Relaxed structures: MoTe2 on BiClTe

In the stack, the two sheets are strained by up to about 3% to share a cell.

The stack (Bi3Cl3Mo4Te11), relaxed in r2SCAN+rVV10:
21
Lattice="7.2223 0 0 -3.6112 6.2547 0 0 0 24.7939" pbc="T T F"
Cl -1.195 2.084 6.957
Cl 2.404 4.177 6.956
Cl -1.208 6.249 6.957
Bi 3.612 2.085 8.624
Bi -0.001 4.171 8.627
Bi -3.611 6.254 8.626
Te 4.807 0.008 10.432
Te 1.216 2.084 10.426
Te 4.811 4.163 10.435
Te 0.299 2.257 14.236
Te 3.92 2.253 14.218
Te -1.49 5.389 14.224
Te 2.122 5.375 14.229
Mo 0.312 0.169 16
Mo 3.925 0.171 15.996
Mo -1.502 3.301 15.998
Mo 2.116 3.294 15.998
Te 0.308 2.255 17.77
Te 3.921 2.254 17.77
Te -1.494 5.384 17.77
Te 2.116 5.381 17.77
